Relaxed structures from a DFT study of CH3C(CH2)CH3 adsorbed on N-terminated ε-TaN(10-11)

They can include metastable forms and reference structures, such as a clean host or a free molecule. Learned potentials proposed many of the starting structures, and made any amorphous part.

A slab (C4H8N48Ta48), relaxed in rev-vdW-DF2 with the first 56 atoms held:
108
Lattice="10.7408 0 0 0 10.4199 0 0 0 25" pbc="T T F"
N 3.712 1.023 6
N 9.083 3.628 6
N 3.712 6.233 6
N 9.083 8.838 6
Ta 5.541 0 6.553
Ta 0.17 2.605 6.553
Ta 5.541 5.21 6.553
Ta 0.17 7.815 6.553
Ta 2.224 0 6.961
N 7.594 0.559 6.961
Ta 7.594 2.605 6.961
N 2.224 3.164 6.961
Ta 2.224 5.21 6.961
N 7.594 5.769 6.961
Ta 7.594 7.815 6.961
N 2.224 8.374 6.961
Ta 9.648 0 7.369
Ta 4.277 2.605 7.369
Ta 9.648 5.21 7.369
Ta 4.277 7.815 7.369
N 0.735 1.023 7.922
N 6.106 3.628 7.922
N 0.735 6.233 7.922
N 6.106 8.838 7.922
N 5.292 1.023 8.447
N 10.662 3.628 8.447
N 5.292 6.233 8.447
N 10.662 8.838 8.447
Ta 7.12 0 9
Ta 1.75 2.605 9
Ta 7.12 5.21 9
Ta 1.75 7.815 9
Ta 3.803 0 9.408
N 9.174 0.559 9.408
Ta 9.174 2.605 9.408
N 3.803 3.164 9.408
Ta 3.803 5.21 9.408
N 9.174 5.769 9.408
Ta 9.174 7.815 9.408
N 3.803 8.374 9.408
Ta 0.486 0 9.816
Ta 5.857 2.605 9.816
Ta 0.486 5.21 9.816
Ta 5.857 7.815 9.816
N 2.315 1.023 10.369
N 7.685 3.628 10.369
N 2.315 6.233 10.369
N 7.685 8.838 10.369
N 6.872 1.023 10.894
N 1.501 3.628 10.894
N 6.872 6.233 10.894
N 1.501 8.838 10.894
Ta 8.7 0 11.447
Ta 3.33 2.605 11.447
Ta 8.7 5.21 11.447
Ta 3.33 7.815 11.447
Ta 0.018 2.592 11.844
N 5.386 3.156 11.845
Ta 5.391 5.195 11.846
N 0.022 0.552 11.862
N 0.007 5.758 11.853
Ta 0.022 7.799 11.851
N 5.367 8.37 11.872
Ta 5.381 10.411 11.858
Ta 2.088 0.006 12.286
Ta 7.442 2.604 12.256
Ta 2.063 5.206 12.265
Ta 7.421 7.81 12.27
N 3.889 1.042 12.785
N 9.276 3.625 12.79
N 3.909 6.227 12.805
N 9.269 8.833 12.792
N 8.423 1.002 13.318
N 3.043 3.602 13.317
N 8.415 6.212 13.333
N 3.045 8.794 13.419
Ta 10.364 0.031 13.932
Ta 4.984 2.592 13.904
Ta 10.343 5.22 13.934
Ta 4.967 7.81 13.967
Ta 6.89 10.416 14.243
N 1.614 0.628 14.299
Ta 1.491 2.617 14.267
N 7.01 3.177 14.301
Ta 6.873 5.179 14.255
N 1.63 5.775 14.323
Ta 1.449 7.779 14.258
N 7.005 8.395 14.325
Ta 9.099 2.631 14.592
Ta 3.737 5.185 14.586
Ta 9.087 7.846 14.59
Ta 3.729 10.393 14.706
N 5.428 0.988 15.103
N 10.707 8.799 15.139
N 10.732 3.583 15.162
N 5.385 6.113 15.157
C 4.542 8.852 16.23
H 4.317 7.791 16.405
H 5.549 9.079 16.607
H 2.036 8.04 16.691
C 3.438 9.733 16.778
C 2.249 8.943 17.303
H 1.322 9.531 17.335
H 4.772 0.891 17.524
C 3.871 0.342 17.824
H 3.07 1.078 18.003
H 2.463 8.562 18.322
H 4.074 10.256 18.789

A slab (C4H8N48Ta48), relaxed in rev-vdW-DF2 with the first 56 atoms held:
108
Lattice="10.7408 0 0 0 10.4199 0 0 0 25" pbc="T T F"
N 3.712 1.023 6
N 9.083 3.628 6
N 3.712 6.233 6
N 9.083 8.838 6
Ta 5.541 0 6.553
Ta 0.17 2.605 6.553
Ta 5.541 5.21 6.553
Ta 0.17 7.815 6.553
Ta 2.224 0 6.961
N 7.594 0.559 6.961
Ta 7.594 2.605 6.961
N 2.224 3.164 6.961
Ta 2.224 5.21 6.961
N 7.594 5.769 6.961
Ta 7.594 7.815 6.961
N 2.224 8.374 6.961
Ta 9.648 0 7.369
Ta 4.277 2.605 7.369
Ta 9.648 5.21 7.369
Ta 4.277 7.815 7.369
N 0.735 1.023 7.922
N 6.106 3.628 7.922
N 0.735 6.233 7.922
N 6.106 8.838 7.922
N 5.292 1.023 8.447
N 10.662 3.628 8.447
N 5.292 6.233 8.447
N 10.662 8.838 8.447
Ta 7.12 0 9
Ta 1.75 2.605 9
Ta 7.12 5.21 9
Ta 1.75 7.815 9
Ta 3.803 0 9.408
N 9.174 0.559 9.408
Ta 9.174 2.605 9.408
N 3.803 3.164 9.408
Ta 3.803 5.21 9.408
N 9.174 5.769 9.408
Ta 9.174 7.815 9.408
N 3.803 8.374 9.408
Ta 0.486 0 9.816
Ta 5.857 2.605 9.816
Ta 0.486 5.21 9.816
Ta 5.857 7.815 9.816
N 2.315 1.023 10.369
N 7.685 3.628 10.369
N 2.315 6.233 10.369
N 7.685 8.838 10.369
N 6.872 1.023 10.894
N 1.501 3.628 10.894
N 6.872 6.233 10.894
N 1.501 8.838 10.894
Ta 8.7 0 11.447
Ta 3.33 2.605 11.447
Ta 8.7 5.21 11.447
Ta 3.33 7.815 11.447
Ta 0.014 2.598 11.841
Ta 5.396 5.184 11.842
N 0.016 0.557 11.857
N 5.382 3.143 11.852
N 0.013 5.772 11.86
Ta 0.024 7.811 11.866
N 5.375 8.367 11.861
Ta 5.382 10.407 11.858
Ta 2.072 0.002 12.272
Ta 7.437 2.602 12.258
Ta 2.065 5.215 12.269
Ta 7.426 7.812 12.276
N 3.883 1.016 12.801
N 9.274 3.633 12.792
N 3.918 6.22 12.793
N 9.27 8.841 12.801
N 8.407 1.006 13.32
N 3.044 3.606 13.313
N 8.422 6.218 13.337
N 3.06 8.792 13.364
Ta 10.339 0.035 13.935
Ta 4.967 2.575 13.926
Ta 10.352 5.243 13.941
Ta 4.977 7.789 13.934
Ta 6.89 5.164 14.249
Ta 6.861 0.011 14.26
N 1.577 0.631 14.268
Ta 1.489 2.627 14.254
N 7.002 3.158 14.309
N 1.646 5.814 14.329
N 6.999 8.409 14.343
Ta 1.514 7.842 14.351
Ta 9.098 2.645 14.59
Ta 3.739 5.185 14.581
Ta 9.1 7.864 14.602
Ta 3.628 10.373 14.672
N 5.384 0.967 15.13
N 5.404 6.09 15.146
N 10.738 3.591 15.162
N 10.695 8.845 15.184
C 4.358 8.773 16.1
H 4.532 7.689 16.193
C 2.899 9.074 16.392
H 3.168 0.92 16.559
H 2.154 7.012 16.723
H 5.104 9.275 16.74
C 2.732 0.013 17.078
H 1.67 0.253 17.226
C 2.166 8.011 17.207
H 1.125 8.296 17.407
H 3.278 0.023 18.04
H 2.685 7.862 18.174

A slab (C4H8N48Ta48), relaxed in rev-vdW-DF2 with the first 56 atoms held:
108
Lattice="10.7408 0 0 0 10.4199 0 0 0 25" pbc="T T F"
N 3.712 1.023 6
N 9.083 3.628 6
N 3.712 6.233 6
N 9.083 8.838 6
Ta 5.541 0 6.553
Ta 0.17 2.605 6.553
Ta 5.541 5.21 6.553
Ta 0.17 7.815 6.553
Ta 2.224 0 6.961
N 7.594 0.559 6.961
Ta 7.594 2.605 6.961
N 2.224 3.164 6.961
Ta 2.224 5.21 6.961
N 7.594 5.769 6.961
Ta 7.594 7.815 6.961
N 2.224 8.374 6.961
Ta 9.648 0 7.369
Ta 4.277 2.605 7.369
Ta 9.648 5.21 7.369
Ta 4.277 7.815 7.369
N 0.735 1.023 7.922
N 6.106 3.628 7.922
N 0.735 6.233 7.922
N 6.106 8.838 7.922
N 5.292 1.023 8.447
N 10.662 3.628 8.447
N 5.292 6.233 8.447
N 10.662 8.838 8.447
Ta 7.12 0 9
Ta 1.75 2.605 9
Ta 7.12 5.21 9
Ta 1.75 7.815 9
Ta 3.803 0 9.408
N 9.174 0.559 9.408
Ta 9.174 2.605 9.408
N 3.803 3.164 9.408
Ta 3.803 5.21 9.408
N 9.174 5.769 9.408
Ta 9.174 7.815 9.408
N 3.803 8.374 9.408
Ta 0.486 0 9.816
Ta 5.857 2.605 9.816
Ta 0.486 5.21 9.816
Ta 5.857 7.815 9.816
N 2.315 1.023 10.369
N 7.685 3.628 10.369
N 2.315 6.233 10.369
N 7.685 8.838 10.369
N 6.872 1.023 10.894
N 1.501 3.628 10.894
N 6.872 6.233 10.894
N 1.501 8.838 10.894
Ta 8.7 0 11.447
Ta 3.33 2.605 11.447
Ta 8.7 5.21 11.447
Ta 3.33 7.815 11.447
Ta 5.384 5.203 11.841
Ta 0.026 7.789 11.842
N 0.004 0.552 11.861
Ta 0.012 2.592 11.858
N 5.386 3.162 11.857
N 0.011 5.748 11.852
N 5.383 8.377 11.86
Ta 5.394 10.417 11.866
Ta 7.442 2.607 12.272
Ta 2.067 5.207 12.258
Ta 7.435 7.82 12.269
Ta 2.056 10.417 12.276
N 3.9 1.026 12.801
N 9.254 3.622 12.802
N 3.904 6.238 12.792
N 9.289 8.825 12.793
N 3.036 3.611 13.32
N 8.415 6.211 13.312
N 3.051 8.823 13.337
N 8.431 0.978 13.363
Ta 4.969 2.64 13.935
Ta 10.337 5.18 13.926
Ta 4.981 7.848 13.941
Ta 10.348 10.394 13.934
Ta 1.519 7.769 14.249
N 1.629 0.595 14.344
Ta 1.491 2.616 14.26
N 6.948 3.235 14.268
Ta 6.86 5.232 14.254
N 1.631 5.763 14.309
N 7.016 8.419 14.328
Ta 6.885 0.028 14.35
Ta 3.73 0.049 14.602
Ta 3.727 5.249 14.59
Ta 9.109 7.79 14.582
Ta 8.999 2.558 14.671
N 0.014 3.573 15.13
N 0.033 8.695 15.146
N 5.325 1.03 15.184
N 5.367 6.196 15.161
C 9.733 0.961 16.1
H 9.913 10.298 16.196
C 8.272 1.257 16.392
H 8.538 3.523 16.559
H 10.477 1.469 16.738
H 7.542 9.61 16.724
C 8.1 2.616 17.077
C 7.545 0.189 17.208
H 7.037 2.855 17.221
H 6.502 0.468 17.408
H 8.642 2.628 18.042
H 8.065 0.047 18.176

A slab (C4H8N48Ta48), relaxed in rev-vdW-DF2 with the first 56 atoms held:
108
Lattice="10.7408 0 0 0 10.4199 0 0 0 25" pbc="T T F"
N 3.712 1.023 6
N 9.083 3.628 6
N 3.712 6.233 6
N 9.083 8.838 6
Ta 5.541 0 6.553
Ta 0.17 2.605 6.553
Ta 5.541 5.21 6.553
Ta 0.17 7.815 6.553
Ta 2.224 0 6.961
N 7.594 0.559 6.961
Ta 7.594 2.605 6.961
N 2.224 3.164 6.961
Ta 2.224 5.21 6.961
N 7.594 5.769 6.961
Ta 7.594 7.815 6.961
N 2.224 8.374 6.961
Ta 9.648 0 7.369
Ta 4.277 2.605 7.369
Ta 9.648 5.21 7.369
Ta 4.277 7.815 7.369
N 0.735 1.023 7.922
N 6.106 3.628 7.922
N 0.735 6.233 7.922
N 6.106 8.838 7.922
N 5.292 1.023 8.447
N 10.662 3.628 8.447
N 5.292 6.233 8.447
N 10.662 8.838 8.447
Ta 7.12 0 9
Ta 1.75 2.605 9
Ta 7.12 5.21 9
Ta 1.75 7.815 9
Ta 3.803 0 9.408
N 9.174 0.559 9.408
Ta 9.174 2.605 9.408
N 3.803 3.164 9.408
Ta 3.803 5.21 9.408
N 9.174 5.769 9.408
Ta 9.174 7.815 9.408
N 3.803 8.374 9.408
Ta 0.486 0 9.816
Ta 5.857 2.605 9.816
Ta 0.486 5.21 9.816
Ta 5.857 7.815 9.816
N 2.315 1.023 10.369
N 7.685 3.628 10.369
N 2.315 6.233 10.369
N 7.685 8.838 10.369
N 6.872 1.023 10.894
N 1.501 3.628 10.894
N 6.872 6.233 10.894
N 1.501 8.838 10.894
Ta 8.7 0 11.447
Ta 3.33 2.605 11.447
Ta 8.7 5.21 11.447
Ta 3.33 7.815 11.447
Ta 5.389 5.197 11.844
N 0.016 5.761 11.845
Ta 0.02 7.8 11.846
N 10.737 0.555 11.872
Ta 0.011 2.596 11.858
N 5.393 3.157 11.862
N 5.378 8.363 11.853
Ta 5.392 10.404 11.851
Ta 7.458 2.611 12.286
Ta 2.072 5.209 12.256
Ta 7.434 7.811 12.265
Ta 2.051 10.415 12.27
N 3.899 1.018 12.792
N 9.259 3.647 12.785
N 3.905 6.23 12.79
N 9.279 8.832 12.805
N 3.053 3.607 13.318
N 8.413 6.207 13.317
N 3.045 8.816 13.333
N 8.415 0.979 13.42
Ta 4.994 2.636 13.932
Ta 10.355 5.198 13.904
Ta 4.973 7.825 13.934
Ta 10.337 10.415 13.967
Ta 1.52 2.601 14.243
N 1.635 0.58 14.325
N 6.985 3.233 14.3
Ta 6.862 5.221 14.267
N 1.639 5.783 14.301
Ta 1.503 7.785 14.255
N 7.001 8.38 14.323
Ta 6.819 10.383 14.258
Ta 3.716 0.031 14.59
Ta 3.729 5.236 14.592
Ta 9.108 7.79 14.585
Ta 9.1 2.579 14.706
N 5.337 0.984 15.139
N 0.059 3.594 15.102
N 5.362 6.188 15.162
N 0.014 8.718 15.157
C 9.913 1.038 16.231
H 9.678 10.4 16.405
H 0.181 1.257 16.607
H 7.403 0.246 16.694
C 8.817 1.929 16.782
C 7.621 1.149 17.305
H 6.697 1.743 17.332
H 10.165 3.494 17.526
C 9.261 2.951 17.829
H 8.466 3.69 18.016
H 7.826 0.769 18.326
H 9.467 2.438 18.79

A slab (C4H8N48Ta48), relaxed in rev-vdW-DF2 with the first 56 atoms held:
108
Lattice="10.7408 0 0 0 10.4199 0 0 0 25" pbc="T T F"
N 3.712 1.023 6
N 9.083 3.628 6
N 3.712 6.233 6
N 9.083 8.838 6
Ta 5.541 0 6.553
Ta 0.17 2.605 6.553
Ta 5.541 5.21 6.553
Ta 0.17 7.815 6.553
Ta 2.224 0 6.961
N 7.594 0.559 6.961
Ta 7.594 2.605 6.961
N 2.224 3.164 6.961
Ta 2.224 5.21 6.961
N 7.594 5.769 6.961
Ta 7.594 7.815 6.961
N 2.224 8.374 6.961
Ta 9.648 0 7.369
Ta 4.277 2.605 7.369
Ta 9.648 5.21 7.369
Ta 4.277 7.815 7.369
N 0.735 1.023 7.922
N 6.106 3.628 7.922
N 0.735 6.233 7.922
N 6.106 8.838 7.922
N 5.292 1.023 8.447
N 10.662 3.628 8.447
N 5.292 6.233 8.447
N 10.662 8.838 8.447
Ta 7.12 0 9
Ta 1.75 2.605 9
Ta 7.12 5.21 9
Ta 1.75 7.815 9
Ta 3.803 0 9.408
N 9.174 0.559 9.408
Ta 9.174 2.605 9.408
N 3.803 3.164 9.408
Ta 3.803 5.21 9.408
N 9.174 5.769 9.408
Ta 9.174 7.815 9.408
N 3.803 8.374 9.408
Ta 0.486 0 9.816
Ta 5.857 2.605 9.816
Ta 0.486 5.21 9.816
Ta 5.857 7.815 9.816
N 2.315 1.023 10.369
N 7.685 3.628 10.369
N 2.315 6.233 10.369
N 7.685 8.838 10.369
N 6.872 1.023 10.894
N 1.501 3.628 10.894
N 6.872 6.233 10.894
N 1.501 8.838 10.894
Ta 8.7 0 11.447
Ta 3.33 2.605 11.447
Ta 8.7 5.21 11.447
Ta 3.33 7.815 11.447
Ta 0.018 7.803 11.844
Ta 5.391 10.406 11.847
N 0.007 0.548 11.853
Ta 0.02 2.591 11.852
N 5.369 3.162 11.86
Ta 5.381 5.204 11.857
N 0.022 5.762 11.861
N 5.385 8.366 11.85
Ta 7.425 2.603 12.272
Ta 2.088 5.215 12.279
Ta 7.441 7.813 12.259
Ta 2.065 10.414 12.265
N 3.907 1.019 12.795
N 9.27 3.626 12.798
N 3.894 6.247 12.798
N 9.274 8.835 12.792
N 8.414 1 13.338
N 8.421 6.211 13.323
N 3.049 8.814 13.323
N 3.039 3.584 13.403
Ta 10.343 0.013 13.933
Ta 4.974 2.603 13.935
Ta 10.366 5.241 13.934
Ta 4.988 7.806 13.913
Ta 1.453 2.57 14.242
N 1.637 0.566 14.319
N 7 3.187 14.331
Ta 6.879 5.202 14.252
N 1.617 5.839 14.284
Ta 1.489 7.83 14.264
N 7.006 8.396 14.308
Ta 6.866 10.401 14.26
Ta 9.099 2.635 14.593
Ta 9.099 7.84 14.593
Ta 3.736 10.414 14.588
Ta 3.711 5.184 14.721
N 5.408 6.177 15.12
N 5.377 0.958 15.152
N 10.732 3.587 15.154
N 10.732 8.795 15.16
H 2.117 2.503 16.676
C 3.958 3.722 16.736
H 3.64 1.535 16.796
C 3.192 4.959 16.847
H 2.115 4.86 17.031
C 3.148 2.482 17.082
H 5.93 2.832 17.069
H 5.888 4.616 17.216
C 5.326 3.69 17.399
H 3.655 5.79 17.393
H 3.021 2.447 18.183
H 5.186 3.599 18.494
